Relaxed point defects in Tm2Si9B36C (Cm)

Each is one defect in a periodic cell, named by the atoms that it adds and removes. Nearby atoms may have rearranged, and its site needn't be the most stable one. Unless it was free, the lattice is the bulk crystal's, which may come from another functional.

C in place of one B atom (B71C3Si18Tm4, charge +1), loosely relaxed in r2SCAN:
96
Lattice="4.1016 5.0428 7.6877 -4.1016 5.0428 -7.6877 -8.3459 5.0428 7.6796" pbc="T T T"
C -4.703 5.983 -3.982
B -6.391 6.495 -3.9
B -3.749 7.103 -3.011
B -6.549 7.918 -2.875
B -5.37 6.599 -2.492
B -4.929 8.304 -2.306
Si -2.1 3.096 -1.877
Si -2.096 6.955 -1.869
Si -8.325 8.126 -1.884
Si -5.717 5.041 -1.215
B -4.228 9.16 -0.998
B -2.519 8.623 -0.707
Si -2.11 5.032 -0.53
Tm -6.243 7.564 0.065
B -4.805 10.08 0.408
Si -10.392 10.08 0.537
Si -4.164 5.046 0.58
B -3.739 8.617 0.613
B -2.044 9.17 0.943
Si -0.512 5.043 1.222
Si -6.747 10.086 1.212
B -3.483 10.08 1.56
Si -4.128 3.082 1.87
Si -4.113 7.006 1.887
Si -10.337 8.148 1.867
B -1.324 1.781 2.318
B -7.537 6.839 2.324
B -1.303 8.313 2.322
B -0.831 3.503 2.523
B -0.815 6.596 2.518
B -7.053 8.555 2.519
B -7.05 11.609 2.516
B 0.342 2.197 2.9
B -5.876 7.265 2.896
B 0.355 7.912 2.892
B -2.461 3.022 3.022
B -2.453 7.074 3.029
B -8.684 8.069 3.023
Si -3.545 10.068 3.497
B -6.771 5.914 3.691
B -0.577 9.278 3.697
B -8.5 6.508 3.795
B -2.284 8.64 3.804
B 0.169 3.736 3.98
B -1.582 4.195 4.016
B -1.578 5.904 4.02
B 0.192 6.369 3.968
B -6.042 8.778 3.977
B -7.803 9.234 4.015
B -7.808 10.925 4.021
B -6.038 11.389 3.97
C 1.07 5.046 4.34
C -5.15 10.089 4.347
B -5.858 7.122 4.665
B 0.366 8.044 4.666
B -5.867 13.041 4.664
B -2.444 7.219 4.817
B -8.667 7.927 4.813
B -8.679 12.23 4.812
B -7.479 6.62 5.193
B -1.256 8.531 5.21
B -0.82 6.834 5.382
B -7.038 8.315 5.382
B -7.055 11.847 5.383
Si -4.215 6.979 5.808
B 1.242 5.034 5.946
B -4.979 10.079 5.952
Si -7.841 5.036 6.435
B -0.123 5.955 6.698
B -6.345 9.167 6.696
B -6.347 10.99 6.705
B 1.592 6.486 6.992
B -4.635 8.628 6.994
B -4.635 11.529 6.996
Si -4.224 5.039 7.134
B 2.639 5.035 7.181
B -3.586 10.083 7.194
Tm -8.324 7.571 7.619
Tm -2.14 7.552 7.699
Tm -8.325 12.608 7.673
B -6.922 10.079 8.105
B 0.368 6.502 8.306
B -5.86 8.619 8.313
B -5.857 11.546 8.311
B 2.063 5.939 8.645
B -4.163 9.169 8.643
B -4.163 10.995 8.651
B -5.599 10.083 9.259
Si -6.24 6.972 9.569
B -3.428 8.277 10.014
B -1.775 7.858 10.585
B -4.584 7.045 10.714
Si -5.647 10.079 11.198
B -2.67 9.206 11.376
B -4.413 8.61 11.49
B -3.386 8.496 12.888
